Relaxed crystal structures

Rb2NaGdCl6 (Fm-3m), relaxed in r2SCAN+rVV10:
{"group": "Fm-3m", "cell": {"a": 10.598}, "sites": [["Rb", "8c", 0.25, 0.25, 0.25], ["Na", "4a", 0, 0, 0], ["Gd", "4b", 0.5, 0.5, 0.5], ["Cl", "24e", 0.2512, 0, 0]]}

Cs2NaBiCl6 (Fm-3m), relaxed in r2SCAN+rVV10:
{"group": "Fm-3m", "cell": {"a": 10.768}, "sites": [["Cs", "8c", 0.25, 0.25, 0.25], ["Na", "4a", 0, 0, 0], ["Bi", "4b", 0.5, 0.5, 0.5], ["Cl", "24e", 0.2502, 0, 0]]}

NaSrBi6 (Fm-3m), relaxed in r2SCAN+rVV10:
{"group": "Fm-3m", "cell": {"a": 9.936}, "sites": [["Na", "4a", 0, 0, 0], ["Sr", "4b", 0.5, 0.5, 0.5], ["Bi", "24d", 0, 0.25, 0.25]]}

SrBi3 (Pm-3m), relaxed in r2SCAN+rVV10:
{"group": "Pm-3m", "cell": {"a": 5.019}, "sites": [["Sr", "1a", 0, 0, 0], ["Bi", "3c", 0, 0.5, 0.5]]}

NaTh7 (Fm-3m), relaxed in r2SCAN+rVV10:
{"group": "Fm-3m", "cell": {"a": 9.971}, "sites": [["Na", "4a", 0, 0, 0], ["Th", "4b", 0.5, 0.5, 0.5], ["Th", "24d", 0, 0.25, 0.25]]}

NaAcTe2 (Fm-3m), relaxed in r2SCAN+rVV10:
{"group": "Fm-3m", "cell": {"a": 7.989}, "sites": [["Na", "4a", 0, 0, 0], ["Ac", "4b", 0.5, 0.5, 0.5], ["Te", "8c", 0.25, 0.25, 0.25]]}

NaAcPb2 (Fm-3m), relaxed in r2SCAN+rVV10:
{"group": "Fm-3m", "cell": {"a": 7.992}, "sites": [["Na", "4a", 0, 0, 0], ["Ac", "4b", 0.5, 0.5, 0.5], ["Pb", "8c", 0.25, 0.25, 0.25]]}

NaAcTl2 (Fm-3m), relaxed in r2SCAN+rVV10:
{"group": "Fm-3m", "cell": {"a": 7.879}, "sites": [["Na", "4a", 0, 0, 0], ["Ac", "4b", 0.5, 0.5, 0.5], ["Tl", "8c", 0.25, 0.25, 0.25]]}

NaThPo2 (Fm-3m), relaxed in r2SCAN+rVV10:
{"group": "Fm-3m", "cell": {"a": 7.892}, "sites": [["Na", "4a", 0, 0, 0], ["Th", "4b", 0.5, 0.5, 0.5], ["Po", "8c", 0.25, 0.25, 0.25]]}

NaI (Fm-3m), relaxed in r2SCAN+rVV10:
{"group": "Fm-3m", "cell": {"a": 6.397}, "sites": [["Na", "4a", 0, 0, 0], ["I", "4b", 0.5, 0.5, 0.5]]}
